Relaxed surfaces of Mn3Li3Sn2 (Pn-3m)

Miller indices refer to the conventional cell with roughly a = 6.5 Å. A slab's termination, or an adsorbate's site, needn't be the most stable one. Unless it was free, the lattice is the bulk crystal's, which may come from another functional.

A (110) slab (18 Li, 18 Mn and 12 Sn atoms, net moment 24.9 μB), relaxed in r2SCAN with the first 16 atoms held:
48
Lattice="6.6508 0 0 0 9.0958 0 0 0 25.6498" pbc="T T F"
Mn 1.663 0 11.688
Li 4.988 0 11.688
Li 0 2.274 11.688
Sn 3.325 2.274 11.688
Li 1.663 4.548 11.688
Mn 4.988 4.548 11.688
Li 0 6.822 11.688
Sn 3.325 6.822 11.688
Sn 0 0 13.962
Li 3.325 0 13.962
Mn 1.663 2.274 13.962
Mn 4.988 2.274 13.962
Sn 0 4.548 13.962
Li 3.325 4.548 13.962
Mn 1.663 6.822 13.962
Mn 4.988 6.822 13.962
Li 1.808 0 7.047
Li 4.843 4.548 7.047
Sn 3.325 2.274 7.114
Sn 3.325 6.822 7.114
Li 0 2.274 7.185
Li 0 6.822 7.185
Mn 4.775 0 7.322
Mn 1.876 4.548 7.322
Sn 0.052 0 9.321
Sn 6.599 4.548 9.321
Mn 4.957 2.245 9.397
Mn 1.694 2.303 9.397
Mn 1.694 6.793 9.397
Mn 4.957 6.851 9.397
Li 3.229 0 9.501
Li 3.422 4.548 9.501
Li 0 2.274 16.165
Sn 3.325 2.274 16.206
Li 0 6.822 16.165
Sn 3.325 6.822 16.206
Li 1.685 0 16.277
Li 4.966 4.548 16.277
Mn 4.962 0 16.383
Mn 1.689 4.548 16.383
Mn 5.047 2.184 18.44
Mn 1.604 2.364 18.44
Mn 1.604 6.732 18.44
Mn 5.047 6.912 18.44
Sn 0.092 0 18.598
Sn 6.558 4.548 18.598
Li 3.204 0 18.924
Li 3.446 4.548 18.924

A (111) slab (18 Li, 18 Mn and 12 Sn atoms, net moment 26.2 μB), relaxed in r2SCAN with the first 16 atoms held:
48
Lattice="9.0958 0 0 4.5479 8.0571 0 0 0 24.6038" pbc="T T F"
Li 4.548 0.178 10.894
Li 9.096 0.178 10.894
Li 6.822 4.206 10.894
Li 11.37 4.206 10.894
Mn 2.274 1.55 11.833
Mn 6.822 1.55 11.833
Mn 4.548 5.579 11.833
Li 9.096 5.579 11.833
Sn 4.548 2.923 12.771
Sn 9.096 2.923 12.771
Sn 6.822 6.951 12.771
Sn 11.37 6.951 12.771
Mn 4.548 0.267 13.71
Li 9.096 0.267 13.71
Mn 6.822 4.295 13.71
Mn 11.37 4.295 13.71
Li 9.096 2.832 7.195
Li 6.905 6.751 7.186
Li 11.287 6.751 7.186
Li 4.548 2.763 7.261
Mn 4.548 0.091 8.245
Li 9.096 0.105 8.257
Mn 6.849 4.141 8.286
Mn 11.343 4.141 8.286
Sn 4.548 5.504 8.804
Sn 9.096 5.511 8.841
Sn 2.262 1.454 8.869
Sn 6.834 1.454 8.869
Mn 9.096 2.829 9.924
Li 4.548 2.851 9.945
Mn 6.799 6.816 9.924
Mn 11.392 6.816 9.924
Li 2.267 1.657 14.567
Li 6.829 1.657 14.567
Li 4.548 5.694 14.559
Li 9.096 5.673 14.757
Li 4.548 3.046 15.661
Mn 9.096 3.037 15.746
Mn 6.829 7.072 15.703
Mn 11.363 7.072 15.703
Sn 4.548 0.384 16.502
Sn 6.828 4.409 16.517
Sn 11.364 4.409 16.517
Sn 9.096 0.368 16.568
Mn 2.263 1.756 17.273
Mn 6.832 1.756 17.273
Mn 4.548 5.765 17.251
Li 9.096 5.763 17.578

A (221) slab (30 Li, 30 Mn and 20 Sn atoms, net moment 43.4 μB), relaxed in r2SCAN with the first 32 atoms held:
80
Lattice="9.0958 0 0 4.5479 14.0576 0 0 0 25.5763" pbc="T T F"
Li 4.548 0.204 10.905
Li 9.096 0.204 10.905
Sn 6.822 7.233 10.905
Sn 11.37 7.233 10.905
Mn 2.274 1.777 11.443
Mn 6.822 1.777 11.443
Mn 4.548 8.806 11.443
Li 9.096 8.806 11.443
Sn 4.548 3.35 11.981
Sn 9.096 3.35 11.981
Li 6.822 10.379 11.981
Li 11.37 10.379 11.981
Mn 2.274 4.924 12.519
Mn 6.822 4.924 12.519
Li 4.548 11.953 12.519
Mn 9.096 11.953 12.519
Li 4.548 6.497 13.057
Li 9.096 6.497 13.057
Sn 6.822 13.526 13.057
Sn 11.37 13.526 13.057
Li 4.548 1.041 13.595
Mn 9.096 1.041 13.595
Mn 6.822 8.07 13.595
Mn 11.37 8.07 13.595
Li 2.274 2.615 14.133
Li 6.822 2.615 14.133
Sn 4.548 9.644 14.133
Sn 9.096 9.644 14.133
Mn 4.548 4.188 14.671
Li 9.096 4.188 14.671
Mn 6.822 11.217 14.671
Mn 11.37 11.217 14.671
Mn 2.342 3.392 7.295
Mn 6.754 3.392 7.295
Sn 9.096 4.914 7.589
Sn 4.548 5.008 7.635
Li 9.096 13.444 8.115
Mn 2.212 6.395 8.261
Mn 6.883 6.395 8.261
Li 9.096 8.143 8.306
Li 4.548 7.999 8.389
Mn 4.548 13.501 8.377
Sn 2.276 0.985 8.746
Sn 6.82 0.985 8.746
Mn 4.548 2.544 9.092
Li 9.096 2.543 9.171
Mn 6.803 9.512 9.308
Mn 11.389 9.512 9.308
Sn 9.096 11.049 9.814
Sn 4.548 11.064 9.759
Li 2.277 4.077 9.932
Li 6.819 4.077 9.932
Mn 6.843 12.65 10.208
Mn 11.348 12.65 10.208
Mn 9.096 5.736 10.28
Li 4.548 5.702 10.35
Li 9.096 12.739 15.101
Li 4.548 12.843 15.109
Sn 2.284 5.813 15.347
Sn 6.812 5.813 15.347
Mn 9.096 7.378 15.633
Li 4.548 7.374 15.665
Mn 2.253 0.329 15.756
Mn 6.843 0.329 15.756
Li 6.771 8.875 16.415
Li 11.421 8.875 16.415
Sn 4.548 1.836 16.522
Sn 9.096 1.894 16.518
Mn 2.319 3.376 16.62
Mn 6.777 3.376 16.62
Mn 4.548 10.67 16.713
Li 9.096 10.5 16.872
Li 9.096 5.001 17.236
Li 4.548 5.06 17.301
Sn 6.818 12.02 17.344
Sn 11.374 12.02 17.344
Mn 9.096 13.382 17.688
Li 4.548 13.423 17.802
Li 2.329 1.09 18.334
Li 6.767 1.09 18.334

A (100) slab (12 Li, 12 Mn and 8 Sn atoms, net moment 17 μB), relaxed in r2SCAN with the first 16 atoms held:
32
Lattice="6.4317 0 0 0 6.6508 0 0 0 25.5355" pbc="T T F"
Li 1.608 1.663 10.356
Mn 4.824 1.663 10.356
Mn 1.608 4.988 10.356
Mn 4.824 4.988 10.356
Li 0 0 11.964
Sn 3.216 0 11.964
Sn 0 3.325 11.964
Li 3.216 3.325 11.964
Mn 1.608 1.663 13.572
Mn 4.824 1.663 13.572
Mn 1.608 4.988 13.572
Li 4.824 4.988 13.572
Sn 0 0 15.18
Li 3.216 0 15.18
Li 0 3.325 15.18
Sn 3.216 3.325 15.18
Li 4.824 4.988 6.862
Mn 1.608 1.663 6.958
Mn 4.824 1.663 7.008
Mn 1.608 4.988 7.105
Li 3.222 0.008 8.69
Sn 3.25 3.349 8.701
Li 6.425 3.317 8.69
Sn 6.398 6.627 8.701
Mn 4.824 1.663 16.845
Li 1.608 1.663 16.851
Mn 1.608 4.988 16.856
Mn 4.824 4.988 16.885
Sn 6.378 3.329 18.352
Sn 3.27 6.648 18.352
Li 6.43 0.002 18.794
Li 3.218 3.324 18.794

A (110) slab (36 Li, 36 Mn and 24 Sn atoms, net moment 51.3 μB), relaxed in r2SCAN:
96
Lattice="9.0958 0 0 0 13.3016 0 0 0 27.9238" pbc="T T F"
Li 4.548 8.269 7.085
Sn 2.274 10.002 7.222
Sn 6.821 10.002 7.222
Li 0 11.498 7.189
Li 2.308 0.171 7.284
Li 6.788 0.171 7.284
Mn 0 8.442 7.323
Mn 4.548 11.427 7.399
Li 0 3.289 8.477
Li 4.548 3.328 8.506
Sn 0 0.257 9.166
Sn 4.548 0.25 9.183
Sn 0 6.417 9.271
Mn 2.268 8.099 9.254
Mn 6.828 8.099 9.254
Sn 4.548 6.487 9.428
Mn 2.247 11.749 9.397
Mn 6.848 11.749 9.397
Mn 2.27 4.798 9.497
Mn 6.826 4.798 9.497
Li 4.548 9.746 9.478
Li 0 9.964 9.514
Mn 2.301 1.906 9.573
Mn 6.795 1.906 9.573
Mn 4.548 1.844 11.543
Li 4.548 11.71 11.523
Mn 0 11.774 11.508
Li 0 1.788 11.568
Mn 0 4.908 11.641
Li 0 8.157 11.605
Sn 2.265 9.937 11.553
Sn 6.831 9.937 11.553
Li 2.281 0.151 11.716
Li 6.815 0.151 11.716
Li 4.548 4.902 11.718
Li 2.309 6.531 11.682
Li 6.786 6.531 11.682
Mn 4.548 8.2 11.708
Sn 2.266 3.356 11.934
Sn 6.829 3.356 11.934
Mn 2.302 8.286 13.819
Mn 6.794 8.286 13.819
Li 0 9.964 13.824
Mn 2.256 11.669 13.787
Mn 6.84 11.669 13.787
Sn 0 0.001 13.865
Sn 4.548 0.015 13.889
Li 4.548 9.991 13.895
Li 0 3.341 14.029
Sn 0 6.666 14.035
Mn 2.246 1.636 14.105
Mn 6.85 1.636 14.105
Li 4.548 3.313 14.1
Mn 2.292 5.018 14.137
Mn 6.804 5.018 14.137
Sn 4.548 6.652 14.059
Sn 2.281 10.007 15.989
Sn 6.814 10.007 15.989
Mn 0 1.549 16.216
Li 2.267 6.802 16.208
Li 6.829 6.802 16.208
Li 0 11.553 16.206
Li 2.239 13.182 16.242
Li 6.857 13.182 16.242
Li 4.548 1.506 16.318
Mn 4.548 11.558 16.283
Sn 2.283 3.286 16.371
Sn 6.813 3.286 16.371
Li 0 5.059 16.401
Mn 4.548 5.123 16.415
Li 4.548 8.439 16.356
Mn 0 8.495 16.381
Li 0 3.096 18.446
Li 4.548 3.313 18.41
Mn 2.247 8.557 18.351
Mn 6.849 8.557 18.351
Mn 2.278 11.449 18.427
Mn 6.818 11.449 18.427
Mn 2.3 5.098 18.527
Mn 6.795 5.098 18.527
Sn 0 13.138 18.496
Mn 2.28 1.448 18.669
Mn 6.816 1.448 18.669
Sn 0 6.901 18.741
Sn 4.548 13.068 18.653
Sn 4.548 6.907 18.757
Li 4.548 9.94 19.447
Li 0 9.979 19.418
Mn 0 4.777 20.525
Mn 4.548 1.791 20.601
Li 2.24 6.821 20.64
Li 6.856 6.821 20.64
Sn 2.273 3.351 20.702
Sn 6.822 3.351 20.702
Li 4.548 4.847 20.735
Li 0 1.618 20.839
